Relaxed crystal structures

LaAlO3 (Pm-3m), relaxed in r2SCAN+rVV10:
{"group": "Pm-3m", "cell": {"a": 3.777}, "sites": [["La", "1a", 0, 0, 0], ["Al", "1b", 0.5, 0.5, 0.5], ["O", "3c", 0, 0.5, 0.5]]}

TlMgF3 (P63/mmc), relaxed in r2SCAN+rVV10:
{"group": "P6_3/mmc", "cell": {"a": 5.811, "c": 14.117}, "sites": [["Tl", "2b", 0, 0, 0.25], ["Tl", "4f", "1/3", "2/3", 0.1006], ["Mg", "2a", 0, 0, 0], ["Mg", "4f", "1/3", "2/3", 0.8486], ["F", "6h", 0.5206, 0.0412, 0.25], ["F", "12k", 0.8345, 0.669, 0.0798]]}

TlMgF3 (Fd-3m), relaxed in r2SCAN+rVV10:
{"group": "Fd-3m", "origin": 2, "cell": {"a": 10.558}, "sites": [["Tl", "16d", 0.5, 0.5, 0.5], ["Mg", "16c", 0, 0, 0], ["F", "48f", 0.3149, 0.125, 0.125]]}
